Relaxed point defects in HoNdTeSiO4 (Pbcm)

Each is one defect in a periodic cell, named by the atoms that it adds and removes. Nearby atoms may have rearranged, and its site needn't be the most stable one. Unless it was free, the lattice is the bulk crystal's, which may come from another functional.

Ho in place of one O atom (Ho9Nd8O31Si8Te8, charge -3), loosely relaxed in r2SCAN:
64
Lattice="6.3526 -7.0754 0 -6.3526 -7.0754 0 0 0 -10.8131" pbc="T T T"
Nd -3.919 -8.936 -10.795
Nd 2.468 -8.886 -10.738
Si -0.708 -1.765 -10.726
Si 0.487 -5.374 -10.639
O -1.663 -10.16 -10.421
O 1.7 -6.59 -10.36
O -4.694 -6.542 -10.438
O -1.652 -2.94 -10.139
O 0.247 -8.745 -9.556
O -0.306 -12.258 -9.523
O 0.356 -1.473 -9.506
Ho -1.605 -5.14 -8.894
Ho 0.864 -6.889 -8.166
Ho -0.728 -10.375 -8.141
Te -2.615 -7.777 -8.119
Ho -5.493 -6.676 -8.118
Te 2.548 -4.064 -8.145
Te 2.33 -10.771 -8.049
Te 3.964 -7.448 -8.019
Ho -0.381 -2.93 -7.943
O -0.262 -5.192 -6.762
O -0.291 -12.208 -6.677
O 0.268 -8.667 -6.723
O 0.394 -1.431 -6.479
O -4.579 -6.4 -5.918
O -1.658 -10.09 -5.812
O 1.71 -6.542 -5.821
O -1.578 -2.949 -5.813
Nd -2.421 -5.225 -5.543
Si 0.732 -12.334 -5.397
Si -0.708 -8.833 -5.428
Nd 2.484 -8.815 -5.412
Si 0.722 -5.308 -5.445
Nd 3.903 -5.298 -5.378
Nd -3.852 -8.813 -5.335
Si -0.666 -1.73 -5.262
O -1.662 -7.59 -4.993
O 1.668 -4.059 -5.009
O 1.645 -11.086 -4.895
O 4.702 -7.596 -4.841
O -0.266 -12.549 -4.104
O 0.288 -8.978 -4.12
O -0.278 -5.462 -4.15
O 0.283 -1.97 -3.958
Te -3.894 -6.727 -2.849
Ho 0.677 -10.881 -2.702
Te -2.532 -10.256 -2.729
Ho -0.686 -7.358 -2.742
Te 2.555 -6.668 -2.716
Te -2.561 -3.087 -2.679
Ho 5.628 -7.378 -2.622
Ho 0.734 -3.927 -2.606
O -0.184 -5.636 -1.427
O -0.332 -12.578 -1.324
O 0.295 -9.006 -1.338
O 0.25 -1.98 -1.235
O -1.779 -7.78 -0.604
O 1.577 -11.146 -0.499
Nd -2.559 -5.465 -0.476
O 1.609 -4.183 -0.462
O 4.665 -7.64 -0.42
Si -0.735 -8.894 -0.051
Si 0.663 -12.403 -0.024
Nd 3.766 -5.346 -0.029

Ho in place of one O atom (Ho9Nd8O31Si8Te8, charge +2, atomic moments summing to 0.8 μB), loosely relaxed in r2SCAN:
64
Lattice="6.3526 -7.0754 0 -6.3526 -7.0754 0 0 0 -10.8131" pbc="T T T"
Si -0.742 -8.712 -10.686
O -1.699 -7.373 -10.698
Si 0.615 -5.319 -10.691
O 1.728 -6.564 -10.471
O -1.698 -9.987 -10.358
O -4.648 -6.439 -10.412
O -1.656 -2.926 -10.423
O 0.303 -1.529 -9.56
O -0.29 -12.169 -9.515
O 0.306 -8.676 -9.405
Ho -1.451 -6.151 -8.615
Te 2.507 -4.304 -8.175
Te -3.566 -4.214 -8.173
Ho -0.757 -10.388 -8.105
Te 3.985 -7.652 -8.111
Ho 1.265 -7.054 -8.084
Ho -5.639 -6.745 -8.11
Ho -0.564 -3.073 -8.116
Te -3.044 -8.241 -7.924
O -0.336 -5.303 -6.845
O -0.257 -12.202 -6.724
O 0.322 -8.775 -6.71
O 0.315 -1.578 -6.67
O -1.616 -3.026 -5.851
O -1.671 -10.117 -5.791
O 1.675 -6.574 -5.838
O -4.659 -6.503 -5.806
Si 0.69 -5.318 -5.496
Si 0.714 -12.351 -5.402
Si -0.7 -8.871 -5.418
Nd 3.887 -5.274 -5.393
Si -0.692 -1.771 -5.382
Nd 2.484 -8.81 -5.308
Nd -2.503 -5.234 -5.253
Nd -3.923 -8.807 -5.153
O 1.644 -4.075 -5.056
O 1.674 -11.109 -4.965
O -1.635 -7.6 -5.004
O 4.698 -7.605 -4.954
O -0.301 -5.429 -4.181
O -0.285 -12.503 -4.098
O 0.29 -8.99 -4.091
O 0.27 -1.931 -4.055
Ho -0.603 -7.283 -2.81
Te 2.536 -6.615 -2.758
Te -2.544 -3.041 -2.762
Ho 0.604 -10.844 -2.702
Ho 5.651 -7.306 -2.717
Te -3.8 -6.699 -2.723
Te -2.533 -10.184 -2.642
Ho 0.707 -3.854 -2.648
O -0.281 -5.497 -1.357
O -0.297 -12.511 -1.329
O 0.291 -1.87 -1.345
O 0.161 -8.781 -1.243
O 1.563 -11.022 -0.511
O 4.675 -7.548 -0.502
O 1.597 -4.077 -0.461
Nd -2.531 -5.024 -0.432
Nd 2.463 -8.717 -0.166
Nd -3.927 -8.757 -0.068
Nd 3.833 -5.219 -0.112
Si 0.685 -12.319 -0.017
Si -0.704 -1.695 -0.049

Ho in place of one O atom (Ho9Nd8O31Si8Te8, charge -2, atomic moments summing to 0.9 μB), loosely relaxed in r2SCAN:
64
Lattice="6.3526 -7.0754 0 -6.3526 -7.0754 0 0 0 -10.8131" pbc="T T T"
Nd 2.465 -8.887 -10.747
Si 0.503 -5.365 -10.661
Si -0.704 -1.781 -10.731
O -1.667 -10.147 -10.412
O 1.692 -6.583 -10.367
O -4.689 -6.538 -10.427
O -1.634 -2.985 -10.166
O 0.243 -8.723 -9.55
O -0.308 -12.25 -9.521
O 0.354 -1.488 -9.5
Ho -1.589 -5.13 -8.872
Ho 0.9 -6.877 -8.157
Ho -0.727 -10.358 -8.141
Te -2.677 -7.764 -8.116
Ho -5.544 -6.677 -8.108
Te 2.548 -4.055 -8.137
Te 2.344 -10.806 -8.04
Te 3.955 -7.492 -8.032
Ho -0.342 -2.954 -7.935
O -0.276 -5.202 -6.754
O -0.3 -12.211 -6.673
O 0.269 -8.656 -6.733
O 0.383 -1.433 -6.502
O -4.596 -6.413 -5.901
O -1.663 -10.077 -5.829
O 1.707 -6.545 -5.827
O -1.568 -2.961 -5.818
Nd -2.432 -5.234 -5.497
Si 0.723 -12.339 -5.39
Si -0.707 -8.827 -5.435
Nd 2.484 -8.827 -5.401
Si 0.715 -5.317 -5.44
Nd 3.895 -5.295 -5.384
Nd -3.852 -8.806 -5.323
Si -0.671 -1.727 -5.272
O -1.663 -7.587 -4.991
O 1.656 -4.06 -5.011
O 1.646 -11.097 -4.89
O 4.69 -7.598 -4.854
O -0.276 -12.549 -4.097
O 0.289 -8.981 -4.128
O -0.28 -5.468 -4.141
O 0.293 -1.949 -3.974
Te -3.885 -6.718 -2.827
Ho 0.674 -10.883 -2.7
Te -2.531 -10.25 -2.729
Ho -0.673 -7.367 -2.745
Te 2.559 -6.666 -2.716
Te -2.554 -3.082 -2.69
Ho 5.627 -7.374 -2.626
Ho 0.73 -3.919 -2.623
O -0.184 -5.626 -1.432
O -0.332 -12.579 -1.316
O 0.297 -9.008 -1.334
O 0.259 -1.972 -1.24
O -1.769 -7.763 -0.599
O 1.591 -11.149 -0.502
Nd -2.544 -5.455 -0.496
O 1.61 -4.17 -0.465
O 4.661 -7.656 -0.412
Si 0.67 -12.4 -0.02
Nd -3.91 -8.919 -0.002
Si -0.734 -8.888 -0.049
Nd 3.776 -5.345 -0.019

Ho in place of one O atom (Ho9Nd8O31Si8Te8, charge -4, atomic moments summing to 0.7 μB), loosely relaxed in r2SCAN:
64
Lattice="6.3526 -7.0754 0 -6.3526 -7.0754 0 0 0 -10.8131" pbc="T T T"
Nd 2.458 -8.878 -10.732
Si -0.727 -1.796 -10.724
Si 0.486 -5.344 -10.611
O -1.673 -10.144 -10.428
O -4.714 -6.537 -10.412
O 1.698 -6.57 -10.328
O -1.693 -2.963 -10.157
O 0.224 -8.719 -9.561
O -0.309 -12.23 -9.523
O 0.345 -1.515 -9.513
Ho -1.705 -5.144 -8.903
Ho 0.852 -6.876 -8.165
Te 2.273 -10.732 -8.058
Ho -0.739 -10.354 -8.138
Te -2.653 -7.785 -8.138
Ho -5.522 -6.688 -8.128
Te 2.567 -4.076 -8.128
Te 3.997 -7.439 -8.019
Ho -0.377 -2.981 -7.932
O -0.291 -12.192 -6.679
O 0.246 -8.633 -6.718
O -0.163 -5.163 -6.742
O 0.402 -1.469 -6.468
O -4.594 -6.406 -5.934
O -1.663 -10.075 -5.811
O 1.754 -6.556 -5.793
O -1.596 -2.949 -5.824
Nd -2.386 -5.234 -5.643
Si 0.737 -12.332 -5.401
Si -0.714 -8.82 -5.418
Nd 2.485 -8.83 -5.426
Si 0.78 -5.312 -5.415
Nd 3.927 -5.299 -5.37
Nd -3.853 -8.805 -5.313
Si -0.668 -1.753 -5.259
O -1.671 -7.58 -4.981
O 1.73 -4.069 -4.977
O 1.652 -11.092 -4.897
O 4.72 -7.605 -4.833
O -0.274 -12.532 -4.115
O 0.288 -8.978 -4.123
O -0.239 -5.459 -4.14
O 0.261 -2.034 -3.954
Te -4.004 -6.809 -2.816
Ho 0.678 -10.881 -2.703
Te -2.513 -10.265 -2.724
Ho -0.697 -7.317 -2.735
Te 2.569 -6.676 -2.699
Te -2.596 -3.067 -2.692
Ho 5.637 -7.393 -2.614
Ho 0.768 -3.934 -2.594
O -0.12 -5.63 -1.412
O -0.345 -12.571 -1.311
O 0.301 -9.006 -1.339
O 0.22 -2.021 -1.234
O -1.764 -7.768 -0.632
Nd -2.501 -5.449 -0.61
O 1.577 -11.144 -0.514
O 4.667 -7.651 -0.413
O 1.632 -4.166 -0.436
Si -0.739 -8.887 -0.065
Si 0.666 -12.394 -0.021
Nd -3.929 -8.895 -0.018
Nd 3.771 -5.336 -0.016

Ho in place of one Te atom (Ho9Nd8O32Si8Te7, charge +1, atomic moments summing to 1.5 μB), relaxed in r2SCAN:
64
Lattice="6.3526 -7.0754 0 -6.3526 -7.0754 0 0 0 -10.8131" pbc="T T T"
Si -0.682 -8.871 -10.798
Nd -2.422 -5.328 -10.665
Si 0.748 -12.317 -10.626
O 1.808 -11.063 -10.481
O -1.722 -10.061 -10.379
O -4.714 -6.57 -10.371
O 1.664 -6.569 -10.393
O -1.667 -3.007 -10.435
O 0.287 -8.776 -9.464
O -0.274 -5.182 -9.519
O 0.32 -1.679 -9.538
O -0.356 -12.262 -9.416
Ho 1.942 -10.576 -8.115
Ho -1.112 -10.246 -8.118
Te 3.648 -7.886 -8.11
Te -2.6 -7.498 -8.115
Ho -5.727 -6.914 -8.118
Ho 0.702 -6.852 -8.117
Te 2.514 -4.201 -8.12
Ho -0.699 -3.328 -8.116
O -0.34 -12.232 -6.83
O 0.289 -8.783 -6.771
O -0.272 -5.179 -6.714
O 0.323 -1.682 -6.697
O -1.728 -10.058 -5.857
O -4.72 -6.568 -5.871
O 1.662 -6.57 -5.841
O -1.667 -3.006 -5.794
O 1.819 -11.059 -5.746
Si 0.753 -12.309 -5.611
Nd -2.421 -5.326 -5.566
Si -0.682 -8.872 -5.438
Nd -3.882 -8.815 -5.354
Si 0.722 -5.319 -5.404
Nd 3.916 -5.277 -5.377
Si -0.667 -1.796 -5.39
Nd 2.543 -8.744 -5.249
O -1.606 -7.618 -4.971
O 1.689 -4.082 -4.975
O 4.822 -7.561 -4.922
O -0.132 -12.292 -4.225
O 0.318 -9.073 -4.143
O -0.279 -5.463 -4.102
O 0.308 -1.971 -4.069
Ho 0.601 -10.82 -2.712
Te -2.531 -10.162 -2.71
Ho 5.784 -7.36 -2.71
Ho -0.726 -7.318 -2.71
Te -3.827 -6.597 -2.711
Te 2.599 -6.596 -2.715
Ho 0.721 -3.848 -2.71
Te -2.664 -3.187 -2.699
O 0.306 -1.971 -1.352
O 0.318 -9.068 -1.28
O -0.28 -5.466 -1.318
O -0.13 -12.293 -1.203
O 4.817 -7.561 -0.499
O -1.61 -7.618 -0.449
O 1.687 -4.083 -0.448
Nd 2.538 -8.748 -0.162
Nd -3.884 -8.818 -0.06
Nd 3.915 -5.276 -0.051
Si 0.72 -5.32 -0.016
Si -0.671 -1.795 -0.031

Ho in place of one Te atom (Ho9Nd8O32Si8Te7, charge +3), loosely relaxed in r2SCAN:
64
Lattice="6.3526 -7.0754 0 -6.3526 -7.0754 0 0 0 -10.8131" pbc="T T T"
Si -0.67 -8.855 -10.791
Nd -2.384 -5.33 -10.759
Si 0.751 -12.321 -10.586
O -1.709 -10.038 -10.354
O 1.707 -6.548 -10.401
O -1.727 -3.007 -10.447
O 1.836 -11.083 -10.328
O -4.717 -6.568 -10.3
O 0.318 -8.748 -9.469
O -0.268 -5.187 -9.538
O 0.278 -1.715 -9.529
O -0.36 -12.281 -9.384
Ho 2.033 -10.589 -8.115
Ho -1.07 -10.243 -8.119
Te 3.593 -7.981 -8.116
Te -2.651 -7.403 -8.115
Ho -5.837 -7.041 -8.117
Ho 0.695 -6.834 -8.117
Te 2.533 -4.197 -8.12
Ho -0.693 -3.384 -8.115
O -0.354 -12.274 -6.854
O 0.318 -8.749 -6.769
O -0.266 -5.185 -6.696
O 0.281 -1.716 -6.705
O 1.838 -11.082 -5.902
O -1.709 -10.038 -5.884
O -4.718 -6.568 -5.934
O 1.706 -6.548 -5.833
O -1.724 -3.006 -5.783
Si 0.752 -12.319 -5.648
Nd -2.385 -5.327 -5.477
Si -0.669 -8.855 -5.447
Nd -3.881 -8.814 -5.359
Si 0.745 -5.311 -5.396
Si -0.704 -1.809 -5.388
Nd 3.931 -5.224 -5.348
Nd 2.526 -8.678 -5.151
O -1.598 -7.614 -4.957
O 4.787 -7.559 -4.951
O 1.701 -4.066 -4.962
O -0.107 -12.276 -4.255
O 0.332 -9.079 -4.152
O -0.258 -5.461 -4.093
O 0.278 -1.969 -4.073
Ho 0.555 -10.83 -2.711
Te -2.523 -10.17 -2.71
Ho 5.788 -7.374 -2.71
Ho -0.715 -7.326 -2.711
Te -3.848 -6.632 -2.709
Te 2.604 -6.585 -2.71
Ho 0.729 -3.837 -2.711
Te -2.686 -3.258 -2.702
O 0.331 -9.077 -1.273
O -0.257 -5.462 -1.327
O 0.275 -1.969 -1.346
O -0.104 -12.276 -1.168
O -1.599 -7.613 -0.465
O 4.783 -7.559 -0.469
O 1.699 -4.065 -0.459
Nd 2.52 -8.678 -0.275
Nd -3.884 -8.814 -0.053
Nd 3.93 -5.225 -0.079
Si 0.744 -5.311 -0.024
Si -0.708 -1.81 -0.032

Ho in place of one Te atom (Ho9Nd8O32Si8Te7, charge +5), loosely relaxed in r2SCAN:
64
Lattice="6.3526 -7.0754 0 -6.3526 -7.0754 0 0 0 -10.8131" pbc="T T T"
Si -0.68 -8.884 -10.779
Si 0.776 -12.252 -10.558
O 1.661 -6.595 -10.377
O -1.694 -3.027 -10.378
O 1.908 -11.054 -10.262
O -1.794 -10.004 -10.344
O -4.75 -6.541 -10.301
O -0.277 -5.17 -9.54
O 0.312 -1.692 -9.511
O 0.295 -8.884 -9.414
O -0.32 -12.132 -9.346
Ho -1.3 -10.312 -8.12
Ho 1.689 -10.263 -8.114
Te 3.572 -8.042 -8.114
Te -2.631 -7.188 -8.116
Ho -5.782 -6.97 -8.116
Ho 0.623 -6.826 -8.116
Te 2.45 -4.257 -8.117
Ho -0.511 -3.348 -8.116
O -0.302 -12.116 -6.899
O 0.296 -8.882 -6.822
O -0.275 -5.17 -6.692
O 0.317 -1.694 -6.722
O 1.917 -11.05 -5.966
O -1.791 -10.006 -5.894
O 1.66 -6.595 -5.855
O -4.753 -6.541 -5.933
O -1.69 -3.027 -5.854
Si 0.782 -12.247 -5.676
Si -0.677 -8.886 -5.458
Si 0.747 -5.327 -5.398
Si -0.689 -1.818 -5.415
Nd -3.891 -8.771 -5.322
Nd -2.367 -5.32 -5.344
Nd 3.936 -5.206 -5.281
Nd 2.556 -8.681 -5.13
O -1.56 -7.609 -4.976
O 4.798 -7.571 -4.967
O 1.722 -4.093 -4.968
O -0.097 -12.206 -4.299
O 0.344 -9.103 -4.183
O -0.246 -5.467 -4.083
O 0.278 -1.994 -4.088
Ho 0.556 -10.838 -2.711
Te -2.513 -10.15 -2.71
Ho -0.661 -7.355 -2.711
Ho 5.776 -7.443 -2.709
Te -3.859 -6.636 -2.713
Te 2.609 -6.601 -2.713
Ho 0.75 -3.855 -2.709
Te -2.658 -3.254 -2.708
O -0.245 -5.47 -1.337
O 0.276 -1.993 -1.33
O 0.343 -9.101 -1.241
O -0.095 -12.211 -1.128
O 4.793 -7.571 -0.452
O -1.562 -7.607 -0.445
O 1.72 -4.092 -0.45
Nd 2.551 -8.682 -0.291
Nd -3.895 -8.773 -0.093
Nd -2.369 -5.32 -0.075
Nd 3.936 -5.206 -0.14
Si 0.747 -5.327 -0.021
Si -0.694 -1.818 -0.004

Ho in place of one Te atom (Ho9Nd8O32Si8Te7, charge -1, atomic moments summing to 1.6 μB), loosely relaxed in r2SCAN:
64
Lattice="6.3526 -7.0754 0 -6.3526 -7.0754 0 0 0 -10.8131" pbc="T T T"
Si 0.739 -12.327 -10.679
O 1.802 -11.081 -10.674
O -1.654 -10.063 -10.351
O 1.735 -6.522 -10.399
O -1.734 -2.957 -10.364
O -4.714 -6.549 -10.323
O -0.376 -12.29 -9.464
O 0.359 -8.72 -9.512
O -0.213 -5.161 -9.548
O 0.321 -1.658 -9.528
Ho 2.564 -10.518 -8.514
Ho -0.764 -10.365 -8.056
Te 3.737 -7.697 -8.119
Te -2.598 -7.469 -8.147
Ho -5.696 -6.804 -8.069
Ho 0.736 -6.831 -8.126
Te 2.596 -4.097 -8.106
Ho -0.538 -3.369 -8.107
O -0.43 -12.328 -6.673
O 0.224 -8.626 -6.728
O -0.255 -5.212 -6.726
O 0.3 -1.66 -6.691
O -1.672 -3.047 -5.855
O -1.672 -10.081 -5.837
O -4.77 -6.602 -5.807
O 1.683 -6.564 -5.828
Nd -2.564 -5.301 -5.729
Si 0.639 -12.414 -5.426
Nd -3.904 -8.852 -5.414
Nd 2.442 -8.87 -5.398
Si -0.752 -8.803 -5.424
Si 0.696 -5.346 -5.394
Nd 3.845 -5.345 -5.4
Si -0.72 -1.814 -5.407
O 1.567 -11.163 -4.967
O -1.742 -7.594 -4.981
O 1.639 -4.084 -4.973
O 4.691 -7.647 -4.943
O -0.337 -12.559 -4.086
O 0.242 -8.945 -4.114
O -0.291 -5.495 -4.095
O 0.268 -1.971 -4.089
Ho 0.619 -10.864 -2.827
Te -2.544 -10.135 -2.71
Ho 5.7 -7.377 -2.723
Ho -0.768 -7.321 -2.73
Te -3.861 -6.637 -2.663
Te 2.592 -6.558 -2.711
Ho 0.72 -3.83 -2.727
Te -2.604 -3.153 -2.708
O 0.315 -9.088 -1.327
O -0.216 -5.454 -1.329
O 0.275 -1.998 -1.317
O -0.161 -12.323 -1.24
O -1.574 -7.625 -0.469
O 4.802 -7.546 -0.491
O 1.724 -4.04 -0.446
Nd 2.516 -8.685 -0.267
Si -0.646 -8.878 0
Nd -3.874 -8.801 -0.019
Nd -2.364 -5.328 -0.014
Si 0.781 -5.291 -0.03
Nd 3.941 -5.24 -0.038
Si -0.694 -1.777 0

Ho in place of one Te atom (Ho9Nd8O32Si8Te7, charge -3, atomic moments summing to 1.6 μB), loosely relaxed in r2SCAN:
64
Lattice="6.3526 -7.0754 0 -6.3526 -7.0754 0 0 0 -10.8131" pbc="T T T"
Nd 2.483 -8.926 -10.795
O -1.67 -10.085 -10.431
O 1.676 -6.557 -10.391
O -4.785 -6.545 -10.383
O -1.535 -3.038 -10.413
Nd -2.76 -5.086 -9.941
O -0.434 -12.283 -9.572
O 0.369 -1.603 -9.568
O 0.215 -8.629 -9.532
O -0.257 -5.227 -9.492
Ho -0.726 -10.361 -8.206
Ho -5.648 -6.768 -8.152
Ho -0.545 -3.317 -8.168
Te -2.575 -7.619 -8.084
Te 3.846 -7.557 -8.13
Ho 0.802 -6.826 -8.133
Te 2.587 -4.066 -8.12
Ho 2.56 -10.23 -7.629
O -0.342 -12.259 -6.765
O 0.356 -8.721 -6.714
O -0.193 -5.147 -6.717
O 0.319 -1.666 -6.698
O -1.653 -10.085 -5.873
O -4.733 -6.57 -5.894
O -1.775 -2.956 -5.909
O 1.727 -6.53 -5.836
Nd -2.428 -5.375 -5.678
Si 0.738 -12.333 -5.528
O 1.782 -11.09 -5.409
Si -0.666 -8.879 -5.429
Nd -3.903 -8.812 -5.352
Si 0.759 -5.302 -5.397
Nd 3.931 -5.271 -5.437
Si -0.723 -1.797 -5.439
Nd 2.489 -8.704 -5.043
O -1.608 -7.63 -4.984
O 1.708 -4.059 -4.97
O 4.785 -7.562 -4.947
O -0.199 -12.373 -4.173
O 0.273 -9.071 -4.082
O -0.248 -5.474 -4.118
O 0.236 -2.026 -4.118
Te -3.886 -6.639 -2.774
Te -2.562 -10.136 -2.724
Ho 5.683 -7.36 -2.729
Ho -0.822 -7.298 -2.674
Te 2.631 -6.528 -2.713
Ho 0.69 -3.854 -2.686
Te -2.569 -3.151 -2.692
Ho 0.65 -10.871 -2.614
O -0.355 -12.554 -1.358
O -0.216 -5.534 -1.383
O 0.327 -1.919 -1.367
O 0.265 -8.958 -1.342
O 1.523 -11.145 -0.483
O -1.719 -7.621 -0.497
O 4.733 -7.631 -0.5
O 1.616 -4.073 -0.43
Nd -3.862 -8.751 -0.092
Si 0.609 -12.396 -0.022
Si -0.734 -8.816 -0.039
Nd 3.818 -5.352 -0.006
Si 0.664 -5.348 -0.027
Si -0.652 -1.777 -0.037

Ho in place of one Te atom (Ho9Nd8O32Si8Te7, charge +2, atomic moments summing to 0.8 μB), loosely relaxed in r2SCAN:
64
Lattice="6.3526 -7.0754 0 -6.3526 -7.0754 0 0 0 -10.8131" pbc="T T T"
Si -0.675 -8.865 -10.797
Nd -2.404 -5.337 -10.686
Si 0.762 -12.311 -10.611
O 1.833 -11.058 -10.42
O -1.719 -10.048 -10.372
O -4.708 -6.567 -10.366
O 1.693 -6.556 -10.406
O -1.7 -3.004 -10.434
O 0.314 -8.771 -9.477
O -0.263 -5.184 -9.526
O 0.309 -1.686 -9.535
O -0.343 -12.245 -9.402
Ho 1.903 -10.679 -8.116
Ho -1.115 -10.237 -8.118
Te 3.594 -7.994 -8.113
Te -2.601 -7.498 -8.117
Ho -5.729 -6.93 -8.115
Ho 0.706 -6.856 -8.118
Te 2.52 -4.218 -8.119
Ho -0.683 -3.346 -8.115
O -0.337 -12.231 -6.837
O 0.316 -8.776 -6.76
O -0.261 -5.183 -6.709
O 0.312 -1.691 -6.697
O -1.722 -10.047 -5.865
O -4.716 -6.571 -5.873
O 1.834 -11.059 -5.801
O 1.69 -6.56 -5.828
O -1.698 -3.006 -5.794
Si 0.761 -12.31 -5.623
Nd -2.406 -5.333 -5.558
Si -0.674 -8.866 -5.44
Si 0.732 -5.316 -5.399
Nd 3.928 -5.236 -5.355
Si -0.688 -1.8 -5.399
Nd -3.887 -8.809 -5.347
Nd 2.53 -8.701 -5.169
O -1.597 -7.615 -4.965
O 4.792 -7.558 -4.95
O 1.695 -4.076 -4.964
O -0.121 -12.283 -4.238
O 0.325 -9.075 -4.142
O -0.272 -5.461 -4.099
O 0.279 -1.967 -4.07
Ho 0.582 -10.826 -2.713
Te -2.529 -10.166 -2.711
Ho 5.79 -7.37 -2.711
Ho -0.737 -7.311 -2.711
Te -3.837 -6.62 -2.711
Te 2.599 -6.602 -2.71
Ho 0.711 -3.838 -2.711
Te -2.681 -3.22 -2.706
O 0.325 -9.075 -1.281
O -0.27 -5.462 -1.323
O 0.277 -1.966 -1.348
O -0.115 -12.279 -1.185
O -1.6 -7.615 -0.458
O 4.787 -7.557 -0.468
O 1.693 -4.073 -0.457
Nd 2.524 -8.697 -0.251
Nd -3.89 -8.807 -0.064
Nd 3.929 -5.237 -0.076
Si 0.733 -5.314 -0.022
Si -0.691 -1.797 -0.02

Ho in place of one Te atom (Ho9Nd8O32Si8Te7, charge +4, atomic moments summing to 0.6 μB), loosely relaxed in r2SCAN:
64
Lattice="6.3526 -7.0754 0 -6.3526 -7.0754 0 0 0 -10.8131" pbc="T T T"
Si -0.664 -8.882 -10.781
Si 0.768 -12.29 -10.577
O -1.751 -10.028 -10.351
O 1.673 -6.58 -10.388
O -1.713 -3.014 -10.418
O 1.883 -11.076 -10.317
O -4.736 -6.563 -10.305
O -0.281 -5.182 -9.539
O 0.292 -1.708 -9.518
O -0.316 -12.189 -9.353
O 0.325 -8.855 -9.436
Ho 1.861 -10.425 -8.115
Ho -1.211 -10.282 -8.12
Te 3.587 -7.987 -8.115
Te -2.649 -7.314 -8.114
Ho -5.812 -7.015 -8.116
Ho 0.662 -6.841 -8.117
Te 2.489 -4.21 -8.118
Ho -0.634 -3.363 -8.117
O -0.314 -12.185 -6.881
O 0.325 -8.856 -6.801
O -0.28 -5.181 -6.695
O 0.294 -1.711 -6.717
O 1.882 -11.076 -5.911
O -1.75 -10.03 -5.887
O -4.74 -6.565 -5.929
O 1.671 -6.58 -5.846
O -1.712 -3.015 -5.814
Si 0.768 -12.291 -5.654
Si -0.663 -8.884 -5.456
Nd -3.884 -8.803 -5.352
Nd -2.379 -5.325 -5.41
Si 0.738 -5.322 -5.399
Si -0.696 -1.815 -5.402
Nd 3.926 -5.222 -5.327
Nd 2.545 -8.686 -5.143
O -1.565 -7.619 -4.977
O 4.795 -7.565 -4.958
O 1.71 -4.088 -4.964
O -0.108 -12.252 -4.273
O 0.343 -9.102 -4.166
O -0.258 -5.465 -4.089
O 0.282 -1.982 -4.083
Ho 0.564 -10.841 -2.711
Te -2.514 -10.166 -2.709
Ho 5.786 -7.409 -2.712
Ho -0.685 -7.345 -2.712
Te -3.85 -6.641 -2.713
Te 2.606 -6.596 -2.713
Ho 0.733 -3.848 -2.71
Te -2.672 -3.249 -2.705
O 0.342 -9.099 -1.258
O -0.256 -5.468 -1.332
O 0.28 -1.981 -1.338
O -0.104 -12.25 -1.146
O 4.792 -7.562 -0.461
O 1.709 -4.087 -0.456
O -1.567 -7.616 -0.445
Nd 2.54 -8.687 -0.283
Nd -3.887 -8.804 -0.064
Nd 3.928 -5.219 -0.096
Nd -2.378 -5.325 -0.013
Si 0.739 -5.323 -0.021
Si -0.699 -1.813 -0.019

Ho in place of one Te atom (Ho9Nd8O32Si8Te7, charge -2, atomic moments summing to 2.3 μB), loosely relaxed in r2SCAN:
64
Lattice="6.3526 -7.0754 0 -6.3526 -7.0754 0 0 0 -10.8131" pbc="T T T"
Si 0.628 -12.387 -10.801
O -1.666 -10.07 -10.407
O -4.785 -6.572 -10.401
O 1.684 -6.555 -10.411
O -1.62 -3.023 -10.404
Nd -2.67 -5.187 -10.091
O -0.445 -12.309 -9.558
O 0.335 -1.627 -9.566
O 0.254 -8.645 -9.509
O -0.238 -5.214 -9.501
Ho -0.768 -10.36 -8.177
Ho -5.662 -6.781 -8.16
Te -2.574 -7.6 -8.065
Te 3.784 -7.63 -8.13
Ho 0.78 -6.819 -8.116
Te 2.596 -4.102 -8.118
Ho -0.547 -3.334 -8.149
Ho 2.542 -10.36 -7.704
O -0.353 -12.28 -6.767
O 0.357 -8.711 -6.713
O -0.192 -5.147 -6.706
O 0.315 -1.66 -6.702
O -1.646 -10.081 -5.872
O -4.719 -6.56 -5.898
O -1.774 -2.957 -5.916
O 1.731 -6.523 -5.826
Nd -2.408 -5.379 -5.607
Si 0.748 -12.323 -5.543
O 1.802 -11.076 -5.51
Si -0.655 -8.878 -5.42
Nd -3.899 -8.802 -5.359
Si 0.768 -5.293 -5.389
Nd 3.94 -5.255 -5.405
Si -0.723 -1.792 -5.441
Nd 2.5 -8.686 -5.109
O -1.598 -7.634 -4.962
O 1.715 -4.049 -4.961
O 4.787 -7.554 -4.948
O -0.168 -12.341 -4.176
O 0.299 -9.077 -4.086
O -0.247 -5.456 -4.113
O 0.235 -2.02 -4.118
Te -3.883 -6.652 -2.768
Te -2.546 -10.149 -2.707
Ho 5.696 -7.358 -2.725
Ho -0.81 -7.288 -2.672
Te 2.612 -6.54 -2.719
Ho 0.695 -3.838 -2.693
Te -2.601 -3.144 -2.719
Ho 0.632 -10.859 -2.592
O -0.23 -5.507 -1.373
O 0.289 -1.938 -1.359
O -0.336 -12.542 -1.335
O 0.251 -8.929 -1.318
O 4.712 -7.625 -0.499
O 1.543 -11.128 -0.444
O -1.72 -7.58 -0.428
O 1.633 -4.065 -0.434
Nd 2.473 -8.857 -0.062
Nd -3.883 -8.781 -0.081
Si -0.735 -8.795 0.001
Si 0.684 -5.339 -0.037
Nd 3.838 -5.32 -0.025
Si -0.688 -1.785 -0.032
